Relaxed structures: Pm-3m ScRh3(111) on Fm-3m CaS(100)

3 cells of ScRh3(111) on 5 of CaS(100), with [10-1] along [001]; the film is strained by +3.3% and −0.6% in the plane and −0.7% along its normal. The learned potential PET-MAD placed the film on the substrate, for up to three pairs of terminations. DFT then relaxed up to 6 Å on each side of the interface, with the rest of the substrate held and the rest of the film rigid, and the same atoms of each slab alone.

The interface (35 Ca, 54 Rh, 35 S and 18 Sc atoms), relaxed in r2SCAN+rVV10:
142
Lattice="4.0193 4.0193 0 -12.0579 8.0386 0 0 0 44.8" pbc="T T F"
S -2.006 2.008 7.09
S -6.026 6.027 7.09
S -2.006 6.027 7.09
S -10.045 10.046 7.09
S -6.026 10.046 7.09
Ca -4.016 4.017 7.172
Ca 0.003 4.017 7.172
Ca -12.054 8.036 7.172
Ca -8.035 8.036 7.172
Ca -4.016 8.036 7.172
Ca -2.007 2.009 9.93
Ca -6.027 6.028 9.93
Ca -2.007 6.028 9.93
Ca -10.046 10.047 9.93
Ca -6.027 10.048 9.93
S 0 -0.001 9.965
S -4.019 4.019 9.965
S 0 4.019 9.965
S -8.038 8.038 9.965
S -4.019 8.038 9.965
Ca 0 0 12.788
S -2.01 2.01 12.788
S 2.01 2.01 12.788
Ca -4.019 4.019 12.788
Ca 0 4.019 12.788
S -6.029 6.029 12.788
S -2.01 6.029 12.788
Ca -8.039 8.039 12.788
Ca -4.019 8.039 12.788
S -6.029 10.048 12.788
S 0 0 15.63
Ca -2.01 2.01 15.63
Ca 2.01 2.01 15.63
S -4.019 4.019 15.63
S 0 4.019 15.63
Ca -6.029 6.029 15.63
Ca -2.01 6.029 15.63
S -8.039 8.039 15.63
S -4.019 8.039 15.63
Ca -6.029 10.048 15.63
Ca 0 0 18.472
S -2.01 2.01 18.472
S 2.01 2.01 18.472
Ca -4.019 4.019 18.472
Ca 0 4.019 18.472
S -6.029 6.029 18.472
S -2.01 6.029 18.472
Ca -8.039 8.039 18.472
Ca -4.019 8.039 18.472
S -6.029 10.048 18.472
Ca 2.008 2.015 21.335
Ca -1.96 2.062 21.28
S -4.021 4.058 21.31
S 0.054 4.071 21.275
Ca -6.062 5.964 21.296
Ca -1.977 6.037 21.35
S -8.073 7.951 21.29
S -4.077 8.01 21.301
Ca -6.111 9.998 21.312
S -8.022 12.043 21.292
S -1.837 2.176 24.029
Ca -8.211 7.812 24.038
Ca -4.224 7.892 24.037
Ca 0.037 0.079 24.129
Ca 0.185 4.171 24.092
Ca -3.889 4.097 24.167
S -1.954 6.146 24.217
S -9.965 10.02 24.181
S -6.234 9.874 24.35
S -6.168 5.868 24.488
Rh 1.353 2.087 26.533
Sc -1.349 2.653 26.637
Rh -2.032 5.33 26.551
Rh -4.671 6.05 26.561
Rh -7.307 6.753 26.58
Rh -10.012 7.386 26.574
Rh -5.303 8.836 26.581
Sc -2.59 8.052 26.725
Sc -8.023 9.482 26.733
Rh -4.021 3.233 26.774
Rh 3.31 4.052 26.77
Rh 0.659 4.714 26.8
Sc -5.818 7.194 28.746
Rh 0.183 3.119 28.844
Rh -2.468 3.83 28.837
Rh -3.165 6.493 28.795
Rh -8.498 7.857 28.796
Sc -11.152 8.515 28.788
Rh -3.812 9.173 28.81
Rh -5.157 4.502 28.855
Rh 2.215 5.195 28.912
Sc -0.525 5.806 28.913
Rh -6.492 9.867 28.851
Rh -9.194 10.508 28.884
Rh -6.286 5.667 31.032
Rh -4.3 7.654 31.016
Rh -6.956 8.305 31.026
Rh -9.66 8.969 31.039
Rh -7.631 11 31.049
Rh -0.254 1.592 31.053
Rh -2.958 2.289 31.069
Sc 1.728 3.612 31.085
Rh -0.942 4.295 31.063
Sc -3.6 4.989 31.069
Sc -8.963 6.311 31.059
Rh -1.605 7 31.057
Rh 1.275 2.083 33.286
Sc -1.405 2.754 33.286
Rh -4.084 3.423 33.286
Rh 3.285 4.094 33.286
Rh 0.605 4.765 33.286
Rh -2.074 5.434 33.286
Rh -4.754 6.104 33.286
Rh -7.433 6.774 33.286
Rh -10.113 7.444 33.286
Sc -2.744 8.113 33.286
Rh -5.424 8.782 33.286
Sc -8.104 9.453 33.286
Rh 0.156 3.239 35.514
Rh -2.554 3.903 35.512
Rh -5.203 4.579 35.514
Rh 2.131 5.215 35.512
Sc -0.543 5.911 35.477
Rh -3.228 6.554 35.512
Sc -5.902 7.25 35.477
Rh -8.588 7.894 35.512
Sc -11.261 8.59 35.477
Rh -3.894 9.262 35.512
Rh -6.543 9.938 35.514
Rh -9.253 10.602 35.512
Rh -0.333 1.688 37.643
Rh -3.023 2.356 37.647
Rh -1.003 4.371 37.646
Rh -6.362 5.71 37.646
Rh -1.673 7.047 37.643
Rh -4.363 7.715 37.647
Rh -7.032 8.387 37.643
Rh -9.722 9.055 37.647
Rh -7.702 11.069 37.646
Sc 1.677 3.699 37.724
Sc -3.682 5.039 37.724
Sc -9.041 6.378 37.724

The strained slab of Pm-3m ScRh3(111) alone (54 Rh and 18 Sc atoms), relaxed in r2SCAN+rVV10:
72
Lattice="4.0193 4.0193 0 -12.0579 8.0386 0 0 0 25.6" pbc="T T F"
Rh 1.329 1.983 7.316
Sc -1.342 2.678 7.266
Rh -4.03 3.323 7.316
Rh 3.367 4.021 7.317
Rh 0.665 4.686 7.326
Rh -1.992 5.361 7.317
Rh -4.694 6.026 7.326
Rh -7.351 6.701 7.316
Rh -10.053 7.365 7.326
Sc -2.68 8.038 7.266
Rh -5.37 8.682 7.317
Sc -8.042 9.376 7.266
Rh 0.173 3.136 9.464
Rh -2.476 3.808 9.46
Rh -5.187 4.476 9.464
Rh 2.215 5.179 9.464
Sc -0.473 5.824 9.487
Rh -3.145 6.519 9.464
Sc -5.832 7.163 9.488
Rh -8.504 7.859 9.464
Sc -11.191 8.503 9.487
Rh -3.816 9.167 9.46
Rh -6.526 9.835 9.464
Rh -9.175 10.507 9.46
Rh -0.268 1.602 11.679
Rh -2.956 2.281 11.674
Sc 1.733 3.621 11.7
Rh -0.947 4.288 11.674
Sc -3.626 4.96 11.7
Rh -6.306 5.628 11.674
Sc -8.985 6.3 11.7
Rh -1.608 6.961 11.679
Rh -4.296 7.64 11.674
Rh -6.967 8.301 11.679
Rh -9.655 8.98 11.674
Rh -7.646 10.987 11.674
Rh 1.265 2.074 13.916
Sc -1.415 2.745 13.916
Rh -4.094 3.414 13.916
Rh 3.275 4.085 13.916
Rh 0.594 4.755 13.917
Rh -2.084 5.424 13.916
Rh -4.765 6.095 13.917
Rh -7.444 6.764 13.916
Rh -10.124 7.435 13.917
Sc -2.755 8.104 13.916
Rh -5.434 8.773 13.916
Sc -8.114 9.444 13.916
Rh 0.145 3.229 16.144
Rh -2.565 3.894 16.142
Rh -5.214 4.569 16.144
Rh 2.12 5.205 16.142
Sc -0.554 5.901 16.108
Rh -3.239 6.545 16.142
Sc -5.913 7.241 16.108
Rh -8.598 7.885 16.142
Sc -11.272 8.581 16.108
Rh -3.905 9.253 16.142
Rh -6.553 9.928 16.144
Rh -9.264 10.593 16.142
Rh -0.343 1.679 18.273
Rh -3.034 2.347 18.277
Rh -1.013 4.361 18.276
Rh -6.372 5.701 18.276
Rh -1.683 7.038 18.273
Rh -4.374 7.706 18.277
Rh -7.042 8.378 18.273
Rh -9.733 9.045 18.277
Rh -7.712 11.06 18.276
Sc 1.667 3.69 18.355
Sc -3.692 5.029 18.355
Sc -9.051 6.369 18.355
